Relaxed structures: F-43m GaAs(110) on Pbam PbZrO3(001)

3 cells of GaAs(110) on 1 of PbZrO3(001), with [001] along [100]; the film is strained by +4.1% and −1.5% in the plane and −1.1% along its normal. The learned potential PET-MAD placed the film on the substrate, for up to three pairs of terminations. DFT then relaxed up to 6 Å on each side of the interface, with the rest of the substrate held and the rest of the film rigid, and the same atoms of each slab alone.

The interface (36 As, 36 Ga, 72 O, 24 Pb and 24 Zr atoms), relaxed in r2SCAN+rVV10:
192
Lattice="5.8805 0 0 0 11.8044 0 0 0 60.48" pbc="T T F"
Pb 1.123 1.361 6.775
Pb 4.069 4.543 6.783
Pb 1.805 7.257 6.79
Pb 4.75 10.448 6.79
O 4.814 0.945 6.913
O 1.878 4.953 6.914
O 3.997 6.843 6.916
O 1.06 10.867 6.915
O 0.334 2.697 8.595
O 3.272 3.201 8.594
O 2.614 8.608 8.595
O 5.556 9.095 8.59
Zr 4.384 1.483 8.88
Zr 1.443 4.419 8.881
O 5.875 5.896 8.948
Zr 4.435 7.383 8.879
Zr 1.496 10.324 8.88
O 2.944 11.802 8.951
O 2.935 5.903 9.418
O 5.878 11.8 9.42
O 4.551 1.85 10.943
O 1.608 4.05 10.943
O 4.275 7.749 10.942
O 1.337 9.956 10.943
Pb 1.174 1.439 10.955
Pb 4.113 4.468 10.955
Pb 1.763 7.347 10.957
Pb 4.701 10.369 10.957
O 0 0 12.607
O 2.94 5.902 12.607
O 2.94 0 12.814
O 0 5.902 12.814
Zr 4.36 1.469 12.994
Zr 1.42 4.433 12.994
Zr 4.46 7.371 12.994
Zr 1.52 10.335 12.994
O 0.182 2.816 13.259
O 3.122 3.086 13.259
O 2.759 8.718 13.259
O 5.699 8.989 13.259
O 4.705 1.11 15.046
Pb 1.231 1.52 15.046
Pb 4.172 4.382 15.046
O 1.764 4.792 15.046
O 4.116 7.013 15.046
Pb 1.709 7.422 15.046
Pb 4.649 10.284 15.046
O 1.176 10.694 15.046
O 0.182 2.816 16.831
O 3.122 3.086 16.831
O 2.759 8.718 16.831
O 5.699 8.989 16.831
Zr 4.36 1.469 17.097
Zr 1.42 4.433 17.097
Zr 4.46 7.371 17.097
Zr 1.52 10.335 17.097
O 2.94 0 17.277
O 0 5.902 17.277
O 0 0 17.484
O 2.94 5.902 17.484
Pb 1.189 1.45 19.142
O 4.562 1.858 19.142
O 1.622 4.045 19.142
Pb 4.129 4.452 19.142
Pb 1.752 7.352 19.142
O 4.259 7.76 19.142
O 1.319 9.947 19.142
Pb 4.692 10.354 19.142
O 0 0 20.8
O 2.94 5.902 20.8
O 2.94 0 21.007
O 0 5.902 21.007
Zr 4.36 1.469 21.187
Zr 1.42 4.433 21.187
Zr 4.46 7.371 21.187
Zr 1.52 10.335 21.187
O 0.182 2.816 21.453
O 3.122 3.086 21.453
O 2.759 8.718 21.453
O 5.699 8.989 21.453
O 4.705 1.11 23.238
Pb 1.231 1.52 23.238
Pb 4.172 4.382 23.238
O 1.764 4.792 23.238
O 4.116 7.013 23.238
Pb 1.709 7.422 23.238
Pb 4.649 10.284 23.238
O 1.176 10.694 23.238
O 3.097 3.02 24.93
O 2.776 8.753 24.927
O 5.728 8.987 25.135
O 0.169 2.783 25.178
Zr 4.355 1.453 25.294
Zr 1.455 4.446 25.276
Zr 4.425 7.378 25.265
Zr 1.518 10.345 25.298
O 2.963 11.782 25.255
O 5.88 5.902 25.484
O 2.95 5.891 25.603
O 5.87 11.789 25.726
Pb 1.316 1.517 27.34
O 1.791 3.951 27.261
Pb 4.276 4.471 27.31
Pb 1.617 7.367 27.341
O 4.097 7.835 27.28
Pb 4.506 10.464 27.323
O 1.894 10.203 27.396
O 4.01 1.481 27.486
O 5.866 5.865 28.583
O 2.973 5.841 28.833
O 5.846 2.963 28.962
O 0.076 8.794 28.99
O 5.86 11.766 29.041
Zr 1.385 4.467 29.194
Zr 4.507 7.383 29.157
Zr 1.389 10.351 29.36
Zr 4.405 1.567 29.46
O 2.927 0.006 30.013
O 2.995 3.1 30.013
O 2.979 8.483 29.995
As 1.015 5.792 31.661
Ga 2.277 7.936 31.723
As 0.613 1.817 31.77
Ga 2.25 0.019 31.904
Ga 2.311 3.567 31.877
As 0.823 9.834 31.959
Ga 5.388 5.784 33.62
As 3.885 7.749 33.623
As 3.888 3.807 33.722
Ga 5.241 9.762 33.847
As 3.828 11.751 33.775
Ga 5.345 1.851 33.861
Ga 2.403 7.741 35.649
Ga 2.386 3.867 35.695
As 0.884 5.803 35.677
As 0.907 9.715 35.741
Ga 2.348 11.694 35.728
As 0.939 1.883 35.776
Ga 5.311 1.865 37.683
As 3.841 3.832 37.683
Ga 5.311 5.799 37.683
As 3.841 7.767 37.683
Ga 5.311 9.734 37.683
As 3.841 11.702 37.683
As 0.901 1.865 39.659
Ga 2.371 3.832 39.659
As 0.901 5.799 39.659
Ga 2.371 7.767 39.659
As 0.901 9.734 39.659
Ga 2.371 11.702 39.659
Ga 5.311 1.865 41.635
As 3.841 3.832 41.635
Ga 5.311 5.799 41.635
As 3.841 7.767 41.635
Ga 5.311 9.734 41.635
As 3.841 11.702 41.635
As 0.901 1.865 43.612
Ga 2.371 3.832 43.612
As 0.901 5.799 43.612
Ga 2.371 7.767 43.612
As 0.901 9.734 43.612
Ga 2.371 11.702 43.612
Ga 5.311 1.865 45.588
As 3.841 3.832 45.588
Ga 5.311 5.799 45.588
As 3.841 7.767 45.588
Ga 5.311 9.734 45.588
As 3.841 11.702 45.588
As 0.901 1.865 47.564
Ga 2.371 3.832 47.564
As 0.901 5.799 47.564
Ga 2.371 7.767 47.564
As 0.901 9.734 47.564
Ga 2.371 11.702 47.564
Ga 5.302 1.864 49.524
Ga 5.302 5.798 49.524
Ga 5.302 9.733 49.524
As 3.819 3.832 49.552
As 3.819 7.766 49.552
As 3.819 11.701 49.552
As 0.915 1.86 51.504
As 0.915 5.795 51.504
As 0.915 9.729 51.504
Ga 2.388 3.827 51.595
Ga 2.388 7.762 51.595
Ga 2.388 11.697 51.595
Ga 4.909 1.855 53.028
Ga 4.909 5.789 53.028
Ga 4.909 9.724 53.028
As 3.687 3.821 53.703
As 3.687 7.756 53.703
As 3.687 11.691 53.703

The strained slab of F-43m GaAs(110) alone (36 As and 36 Ga atoms), relaxed in r2SCAN+rVV10:
72
Lattice="5.8805 0 0 0 11.8044 0 0 0 35.84" pbc="T T F"
As 0.748 1.856 6.842
As 0.748 5.79 6.84
As 0.748 9.726 6.841
Ga 1.969 3.824 7.515
Ga 1.969 7.758 7.515
Ga 1.97 11.693 7.514
Ga 5.33 1.862 8.948
Ga 5.331 5.796 8.947
Ga 5.33 9.731 8.948
As 3.857 3.829 9.039
As 3.858 7.764 9.038
As 3.858 11.698 9.039
As 0.881 1.866 10.99
Ga 2.363 3.833 11.019
As 0.88 5.801 10.991
Ga 2.365 7.767 11.018
As 0.881 9.736 10.991
Ga 2.365 11.703 11.019
Ga 5.314 1.866 12.979
As 3.844 3.834 12.979
Ga 5.314 5.801 12.979
As 3.844 7.769 12.979
Ga 5.314 9.736 12.979
As 3.844 11.703 12.979
As 0.903 1.866 14.955
Ga 2.373 3.834 14.955
As 0.903 5.801 14.955
Ga 2.373 7.769 14.955
As 0.903 9.736 14.955
Ga 2.373 11.703 14.955
Ga 5.314 1.866 16.931
As 3.844 3.834 16.931
Ga 5.314 5.801 16.931
As 3.844 7.769 16.931
Ga 5.314 9.736 16.931
As 3.844 11.703 16.931
As 0.903 1.866 18.908
Ga 2.373 3.834 18.908
As 0.903 5.801 18.908
Ga 2.373 7.769 18.908
As 0.903 9.736 18.908
Ga 2.373 11.703 18.908
Ga 5.314 1.866 20.884
As 3.844 3.834 20.884
Ga 5.314 5.801 20.884
As 3.844 7.769 20.884
Ga 5.314 9.736 20.884
As 3.844 11.703 20.884
As 0.903 1.866 22.861
Ga 2.373 3.834 22.861
As 0.903 5.801 22.861
Ga 2.373 7.769 22.861
As 0.903 9.736 22.861
Ga 2.373 11.703 22.861
Ga 5.304 1.866 24.821
As 3.821 3.833 24.848
Ga 5.304 5.8 24.821
As 3.821 7.768 24.848
Ga 5.304 9.735 24.821
As 3.821 11.703 24.848
As 0.918 1.862 26.8
As 0.918 5.796 26.8
As 0.918 9.731 26.8
Ga 2.391 3.829 26.892
Ga 2.391 7.764 26.892
Ga 2.391 11.699 26.892
Ga 4.912 1.857 28.324
Ga 4.912 5.791 28.324
Ga 4.912 9.726 28.324
As 3.69 3.823 29
As 3.69 7.758 29
As 3.69 11.693 29

The interface (36 As, 36 Ga, 72 O, 24 Pb and 24 Zr atoms), relaxed in r2SCAN+rVV10:
192
Lattice="5.8805 0 0 0 11.8044 0 0 0 60.48" pbc="T T F"
Pb 0.816 1.592 6.597
Pb 3.758 4.315 6.596
Pb 1.85 7.668 6.939
O 4.185 7.847 6.901
O 1.24 9.854 6.9
Pb 4.792 10.034 6.933
O 4.606 2.264 7.063
O 1.671 3.641 7.063
O 0.28 0.316 8.49
O 3.228 5.578 8.495
O 0.258 6.092 8.732
O 3.192 11.617 8.728
Zr 4.489 7.271 8.866
Zr 1.544 10.436 8.865
Zr 4.364 1.495 9
Zr 1.427 4.406 9
O 2.529 8.52 9.005
O 5.467 9.186 9.005
O 2.973 2.888 9.507
O 0.034 3.013 9.504
O 4.12 7.146 10.93
O 1.182 10.557 10.929
O 4.71 1.018 11.009
Pb 1.242 1.542 10.987
Pb 4.179 4.365 10.988
O 1.774 4.884 11.01
Pb 1.685 7.46 10.998
Pb 4.629 10.252 11
O 0.182 2.816 12.771
O 3.122 3.086 12.771
O 2.759 8.718 12.771
O 5.699 8.989 12.771
Zr 4.36 1.469 13.037
Zr 1.42 4.433 13.037
Zr 4.46 7.371 13.037
Zr 1.52 10.335 13.037
O 2.94 0 13.217
O 0 5.902 13.217
O 0 0 13.424
O 2.94 5.902 13.424
Pb 1.189 1.45 15.082
O 4.562 1.858 15.082
O 1.622 4.045 15.082
Pb 4.129 4.452 15.082
Pb 1.752 7.352 15.082
O 4.259 7.76 15.082
O 1.319 9.947 15.082
Pb 4.692 10.354 15.082
O 0 0 16.74
O 2.94 5.902 16.74
O 2.94 0 16.947
O 0 5.902 16.947
Zr 4.36 1.469 17.127
Zr 1.42 4.433 17.127
Zr 4.46 7.371 17.127
Zr 1.52 10.335 17.127
O 0.182 2.816 17.392
O 3.122 3.086 17.392
O 2.759 8.718 17.392
O 5.699 8.989 17.392
O 4.705 1.11 19.178
Pb 1.231 1.52 19.178
Pb 4.172 4.382 19.178
O 1.764 4.792 19.178
O 4.116 7.013 19.178
Pb 1.709 7.422 19.178
Pb 4.649 10.284 19.178
O 1.176 10.694 19.178
O 0.182 2.816 20.964
O 3.122 3.086 20.964
O 2.759 8.718 20.964
O 5.699 8.989 20.964
Zr 4.36 1.469 21.23
Zr 1.42 4.433 21.23
Zr 4.46 7.371 21.23
Zr 1.52 10.335 21.23
O 2.94 0 21.41
O 0 5.902 21.41
O 0 0 21.617
O 2.94 5.902 21.617
Pb 1.189 1.45 23.275
O 4.562 1.858 23.275
O 1.622 4.045 23.275
Pb 4.129 4.452 23.275
Pb 1.752 7.352 23.275
O 4.259 7.76 23.275
O 1.319 9.947 23.275
Pb 4.692 10.354 23.275
O 0 0 24.933
O 2.94 5.902 24.933
O 5.854 5.826 25.073
O 2.899 0.118 25.318
Zr 4.436 1.506 25.329
O 0.33 2.697 25.347
Zr 1.435 4.435 25.292
Zr 4.473 7.373 25.309
Zr 1.517 10.311 25.311
O 5.796 8.948 25.529
O 3.19 3.139 25.646
O 2.896 8.839 25.61
Pb 1.483 1.57 27.154
O 4.508 7.099 27.334
O 1.171 4.272 27.449
Pb 4.492 10.13 27.374
O 1.142 10.782 27.355
O 4.929 1.428 27.458
Pb 4.343 4.444 27.505
Pb 1.459 7.386 27.578
O 2.848 8.808 28.823
O 2.873 5.919 29.009
O 5.867 8.833 29.005
O 3.079 2.988 29.128
Zr 1.525 10.381 29.231
O 3.062 11.735 29.165
Zr 4.401 7.327 29.342
Zr 4.354 1.439 29.405
Zr 1.481 4.434 29.395
O 0.054 5.957 29.512
O 0.071 3.019 30.141
O 0.072 11.571 30.14
As 3.933 9.103 31.805
As 3.785 5.172 31.879
Ga 5.287 11.189 31.903
Ga 5.291 3.226 31.959
As 3.831 1.298 32.101
Ga 5.071 7.097 32.532
Ga 2.516 9.14 33.849
As 1.003 11.071 33.823
As 0.983 3.229 33.883
Ga 2.407 1.254 34.006
Ga 2.512 5.123 33.956
As 1.085 7.129 33.981
Ga 5.434 11.066 35.849
As 3.944 1.232 35.916
Ga 5.413 3.206 35.879
As 3.956 5.176 35.928
Ga 5.408 7.159 35.923
As 3.931 9.119 35.877
Ga 2.474 1.24 37.868
As 1.003 3.208 37.868
Ga 2.474 5.175 37.868
As 1.003 7.142 37.868
Ga 2.474 9.11 37.868
As 1.003 11.077 37.868
As 3.944 1.24 39.845
Ga 5.414 3.208 39.845
As 3.944 5.175 39.845
Ga 5.414 7.142 39.845
As 3.944 9.11 39.845
Ga 5.414 11.077 39.845
Ga 2.474 1.24 41.821
As 1.003 3.208 41.821
Ga 2.474 5.175 41.821
As 1.003 7.142 41.821
Ga 2.474 9.11 41.821
As 1.003 11.077 41.821
As 3.944 1.24 43.797
Ga 5.414 3.208 43.797
As 3.944 5.175 43.797
Ga 5.414 7.142 43.797
As 3.944 9.11 43.797
Ga 5.414 11.077 43.797
Ga 2.474 1.24 45.774
As 1.003 3.208 45.774
Ga 2.474 5.175 45.774
As 1.003 7.142 45.774
Ga 2.474 9.11 45.774
As 1.003 11.077 45.774
As 3.944 1.24 47.75
Ga 5.414 3.208 47.75
As 3.944 5.175 47.75
Ga 5.414 7.142 47.75
As 3.944 9.11 47.75
Ga 5.414 11.077 47.75
Ga 2.464 1.239 49.71
As 0.981 3.207 49.738
Ga 2.464 5.174 49.71
As 0.981 7.142 49.738
Ga 2.464 9.109 49.71
As 0.981 11.077 49.738
As 3.958 1.235 51.689
As 3.958 5.17 51.689
As 3.958 9.105 51.689
Ga 5.431 3.203 51.781
Ga 5.431 7.138 51.781
Ga 5.431 11.072 51.781
Ga 2.071 1.23 53.214
Ga 2.071 5.165 53.214
Ga 2.071 9.1 53.214
As 0.85 3.197 53.889
As 0.85 7.132 53.889
As 0.85 11.067 53.889

The interface (36 As, 36 Ga, 72 O, 24 Pb and 24 Zr atoms), relaxed in r2SCAN+rVV10:
192
Lattice="5.8805 0 0 0 11.8044 0 0 0 61.44" pbc="T T F"
O 0.055 2.835 6.972
O 2.994 3.064 6.974
O 2.888 8.742 6.97
O 5.832 8.959 6.96
O 2.938 0.002 7.247
Zr 4.312 1.585 7.274
Zr 1.372 4.317 7.276
O 5.872 5.895 7.252
Zr 4.505 7.492 7.274
Zr 1.564 10.216 7.277
O 2.937 5.903 7.557
O 0.001 11.802 7.557
Pb 1.255 1.322 9.072
Pb 4.201 4.589 9.069
Pb 1.68 7.224 9.081
Pb 4.617 10.495 9.088
O 4.401 1.775 9.214
O 1.453 4.12 9.215
O 4.426 7.681 9.214
O 1.484 10.019 9.216
O 0.002 0 10.811
O 2.937 5.905 10.808
O 2.945 11.802 11.147
O 5.878 5.901 11.15
Zr 4.368 1.481 11.29
Zr 1.427 4.426 11.289
Zr 4.452 7.381 11.29
Zr 1.513 10.328 11.29
O 0.182 2.816 11.547
O 3.122 3.086 11.547
O 2.759 8.718 11.547
O 5.699 8.989 11.547
O 4.705 1.11 13.333
Pb 1.231 1.52 13.333
Pb 4.172 4.382 13.333
O 1.764 4.792 13.333
O 4.116 7.013 13.333
Pb 1.709 7.422 13.333
Pb 4.649 10.284 13.333
O 1.176 10.694 13.333
O 0.182 2.816 15.119
O 3.122 3.086 15.119
O 2.759 8.718 15.119
O 5.699 8.989 15.119
Zr 4.36 1.469 15.384
Zr 1.42 4.433 15.384
Zr 4.46 7.371 15.384
Zr 1.52 10.335 15.384
O 2.94 0 15.565
O 0 5.902 15.565
O 0 0 15.772
O 2.94 5.902 15.772
Pb 1.189 1.45 17.429
O 4.562 1.858 17.429
O 1.622 4.045 17.429
Pb 4.129 4.452 17.429
Pb 1.752 7.352 17.429
O 4.259 7.76 17.429
O 1.319 9.947 17.429
Pb 4.692 10.354 17.429
O 0 0 19.087
O 2.94 5.902 19.087
O 2.94 0 19.294
O 0 5.902 19.294
Zr 4.36 1.469 19.475
Zr 1.42 4.433 19.475
Zr 4.46 7.371 19.475
Zr 1.52 10.335 19.475
O 0.182 2.816 19.74
O 3.122 3.086 19.74
O 2.759 8.718 19.74
O 5.699 8.989 19.74
O 4.705 1.11 21.526
Pb 1.231 1.52 21.526
Pb 4.172 4.382 21.526
O 1.764 4.792 21.526
O 4.116 7.013 21.526
Pb 1.709 7.422 21.526
Pb 4.649 10.284 21.526
O 1.176 10.694 21.526
O 0.182 2.816 23.312
O 3.122 3.086 23.312
O 2.759 8.718 23.312
O 5.699 8.989 23.312
Zr 4.36 1.469 23.577
Zr 1.42 4.433 23.577
Zr 4.46 7.371 23.577
Zr 1.52 10.335 23.577
O 2.94 0 23.758
O 0 5.902 23.758
O 0 0 23.965
O 2.94 5.902 23.965
Pb 1.228 1.371 25.57
O 1.614 3.948 25.619
Pb 4.134 4.513 25.593
O 4.253 7.787 25.581
O 1.334 10.118 25.645
O 4.524 1.784 25.683
Pb 1.784 7.361 25.679
Pb 4.771 10.249 25.698
O 2.956 5.872 27.1
O 5.858 5.816 27.437
O 0.046 0.062 27.486
Zr 4.446 1.538 27.657
Zr 1.43 4.383 27.694
Zr 4.493 7.341 27.656
Zr 1.592 10.279 27.745
O 2.751 8.64 27.832
O 5.689 9.014 27.751
O 3.061 11.798 27.865
O 3.206 3.128 28.028
O 0.224 2.752 28.125
O 1.888 5.04 29.579
O 4.073 6.917 29.578
Pb 4.727 10.396 29.597
Pb 4.09 4.542 29.748
O 1.087 10.64 29.671
Pb 1.311 1.166 29.792
Pb 1.864 7.273 29.911
O 4.973 0.909 30.39
Ga 4.429 0.921 32.217
As 3.015 2.928 32.357
As 3.006 10.697 32.353
As 3.107 6.81 32.599
Ga 4.295 4.79 33.129
Ga 4.296 8.838 33.092
As 0.165 0.908 34.276
Ga 1.724 2.784 34.443
Ga 1.744 10.842 34.444
As 0.299 4.8 34.585
Ga 1.675 6.818 34.574
As 0.299 8.834 34.566
Ga 4.698 0.911 36.392
As 3.162 2.842 36.458
Ga 4.617 4.817 36.514
As 3.183 6.816 36.509
Ga 4.625 8.812 36.505
As 3.164 10.786 36.467
As 0.235 0.912 38.447
Ga 1.705 2.879 38.447
As 0.235 4.846 38.447
Ga 1.705 6.814 38.447
As 0.235 8.781 38.447
Ga 1.705 10.749 38.447
Ga 4.645 0.912 40.424
As 3.175 2.879 40.424
Ga 4.645 4.846 40.424
As 3.175 6.814 40.424
Ga 4.645 8.781 40.424
As 3.175 10.749 40.424
As 0.235 0.912 42.4
Ga 1.705 2.879 42.4
As 0.235 4.846 42.4
Ga 1.705 6.814 42.4
As 0.235 8.781 42.4
Ga 1.705 10.749 42.4
Ga 4.645 0.912 44.376
As 3.175 2.879 44.376
Ga 4.645 4.846 44.376
As 3.175 6.814 44.376
Ga 4.645 8.781 44.376
As 3.175 10.749 44.376
As 0.235 0.912 46.353
Ga 1.705 2.879 46.353
As 0.235 4.846 46.353
Ga 1.705 6.814 46.353
As 0.235 8.781 46.353
Ga 1.705 10.749 46.353
Ga 4.645 0.912 48.329
As 3.175 2.879 48.329
Ga 4.645 4.846 48.329
As 3.175 6.814 48.329
Ga 4.645 8.781 48.329
As 3.175 10.749 48.329
As 0.212 0.911 50.317
Ga 1.695 2.878 50.289
As 0.212 4.846 50.317
Ga 1.695 6.813 50.289
As 0.212 8.781 50.317
Ga 1.695 10.748 50.289
As 3.189 2.874 52.268
As 3.189 6.809 52.268
As 3.189 10.744 52.268
Ga 4.663 0.907 52.36
Ga 4.663 4.842 52.36
Ga 4.663 8.777 52.36
Ga 1.303 2.869 53.793
Ga 1.303 6.804 53.793
Ga 1.303 10.739 53.793
As 0.081 0.901 54.468
As 0.081 4.836 54.468
As 0.081 8.771 54.468
